Relaxed structures: Sn(100) on BaO-ended BaZrO3(001) (cubic perovskite structure)

The metal film is strained to fit the substrate, and the learned potential PET-MAD placed it. DFT then relaxed the substrate's upper half and the film's two nearest planes, with the rest of the film rigid.

The strained film alone (48 Sn atoms), relaxed in r2SCAN+rVV10:
48
Lattice="4.1933 8.3866 0 -8.3866 8.3866 0 0 0 29.3705" pbc="T T F"
Sn 2.98 6.373 13.569
Sn 1.29 9.954 14.261
Sn -6.216 6.861 14.447
Sn -2.261 9.88 14.564
Sn 1.535 4.103 14.906
Sn -1.465 4.193 14.946
Sn -2.958 6.838 14.919
Sn 0.212 7.157 14.976
Sn -5.414 9.834 14.959
Sn -0.489 12.447 15.002
Sn -3.677 12.662 15.029
Sn -0.301 0.323 15.34
Sn 1.214 9.592 17.331
Sn -6.462 6.697 17.493
Sn -1.824 9.97 17.53
Sn 1.79 4.479 17.8
Sn -1.615 4.018 17.86
Sn -0.138 6.794 17.895
Sn -3.121 7.178 17.855
Sn 3.161 7.259 17.889
Sn -5.114 9.486 17.867
Sn -3.695 12.294 17.938
Sn -0.388 12.773 17.92
Sn 0.384 1.738 17.954
Sn 0.06 1.032 20.804
Sn 1.458 3.828 20.804
Sn -1.338 4.527 20.804
Sn -3.435 6.623 20.804
Sn 2.855 6.623 20.804
Sn -6.23 7.322 20.804
Sn 0.06 7.322 20.804
Sn -2.037 9.419 20.804
Sn -4.832 10.118 20.804
Sn 1.458 10.118 20.804
Sn -0.639 12.214 20.804
Sn -3.435 12.913 20.804
Sn 0.409 1.731 23.738
Sn -1.687 3.828 23.738
Sn -4.483 4.527 23.738
Sn 1.807 4.527 23.738
Sn -6.579 6.623 23.738
Sn -0.29 6.623 23.738
Sn -3.085 7.322 23.738
Sn 3.205 7.322 23.738
Sn -5.182 9.419 23.738
Sn 1.108 9.419 23.738
Sn -1.687 10.118 23.738
Sn -3.784 12.214 23.738

The substrate's slab alone (12 Ba, 36 O and 12 Zr atoms), relaxed in r2SCAN+rVV10:
60
Lattice="4.1933 8.3866 0 -8.3866 8.3866 0 0 0 29.3705" pbc="T T F"
Zr -2.096 2.097 5.516
O 0 2.097 5.502
O -2.097 4.193 5.5
O 2.096 4.193 5.5
Zr -6.29 6.29 5.516
O -4.194 6.29 5.502
Zr -2.096 6.29 5.516
O 0 6.29 5.502
Zr 2.097 6.29 5.516
O -6.29 8.386 5.5
O -2.097 8.386 5.5
O 2.096 8.386 5.5
Zr -6.29 10.483 5.516
O -4.194 10.483 5.502
Zr -2.096 10.483 5.516
O 0 10.483 5.502
O -2.097 12.58 5.5
O -4.194 14.676 5.502
Ba 0 0 7.491
O -2.097 2.097 7.491
Ba -4.193 4.193 7.491
Ba 0 4.193 7.491
O -6.29 6.29 7.491
O -2.097 6.29 7.491
O 2.097 6.29 7.491
Ba -4.193 8.387 7.491
Ba 0 8.387 7.491
O -6.29 10.483 7.491
O -2.097 10.483 7.491
Ba -4.193 12.58 7.491
O 0 2.095 9.644
O -2.096 4.193 9.643
O 2.097 4.193 9.643
O -4.193 6.288 9.644
O 0 6.288 9.644
O -6.29 8.386 9.643
O -2.096 8.386 9.643
O 2.097 8.386 9.643
O -4.193 10.482 9.644
O 0 10.482 9.644
O -2.096 12.58 9.643
O -4.193 14.675 9.644
Zr -2.098 2.1 9.67
Zr -6.291 6.294 9.67
Zr -2.098 6.294 9.67
Zr 2.095 6.294 9.67
Zr -6.291 10.487 9.67
Zr -2.098 10.487 9.67
Ba -0.007 0.019 11.555
Ba -4.2 4.212 11.555
Ba -0.007 4.212 11.555
Ba -4.2 8.405 11.555
Ba -0.007 8.405 11.555
Ba -4.2 12.599 11.555
O -2.091 6.274 11.696
O 2.103 6.273 11.696
O -6.284 10.467 11.696
O -2.091 10.467 11.696
O 2.103 10.467 11.696
O -2.091 14.66 11.696

The strained film alone (48 Sn atoms), relaxed in r2SCAN+rVV10:
48
Lattice="4.1933 8.3866 0 -8.3866 8.3866 0 0 0 29.3705" pbc="T T F"
Sn 0.32 1.431 13.795
Sn 1.717 4.226 13.795
Sn -1.381 4.436 13.802
Sn -3.175 7.022 13.795
Sn 3.115 7.022 13.795
Sn -6.273 7.231 13.802
Sn 0.017 7.231 13.802
Sn -1.777 9.817 13.795
Sn -4.876 10.027 13.802
Sn 1.414 10.027 13.802
Sn -0.379 12.613 13.795
Sn -3.478 12.822 13.802
Sn 0.373 1.629 16.739
Sn -1.446 4.224 16.744
Sn 1.77 4.425 16.739
Sn -6.338 7.02 16.744
Sn -0.049 7.02 16.744
Sn -3.122 7.22 16.739
Sn 3.168 7.22 16.739
Sn -4.941 9.815 16.744
Sn 1.349 9.815 16.744
Sn -1.724 10.016 16.739
Sn -3.543 12.611 16.744
Sn -0.326 12.811 16.739
Sn 0.169 1.182 19.724
Sn 1.567 3.978 19.724
Sn -1.229 4.677 19.724
Sn -3.326 6.774 19.724
Sn 2.964 6.774 19.724
Sn -6.121 7.472 19.724
Sn 0.169 7.472 19.724
Sn -1.928 9.569 19.724
Sn -4.723 10.268 19.724
Sn 1.566 10.268 19.724
Sn -0.53 12.364 19.724
Sn -3.326 13.063 19.724
Sn 0.518 1.881 22.657
Sn -1.578 3.978 22.657
Sn -4.374 4.677 22.657
Sn 1.916 4.677 22.657
Sn -6.471 6.773 22.657
Sn -0.181 6.773 22.657
Sn -2.976 7.472 22.657
Sn 3.314 7.472 22.657
Sn -5.073 9.569 22.657
Sn 1.217 9.569 22.657
Sn -1.578 10.268 22.657
Sn -3.675 12.365 22.657
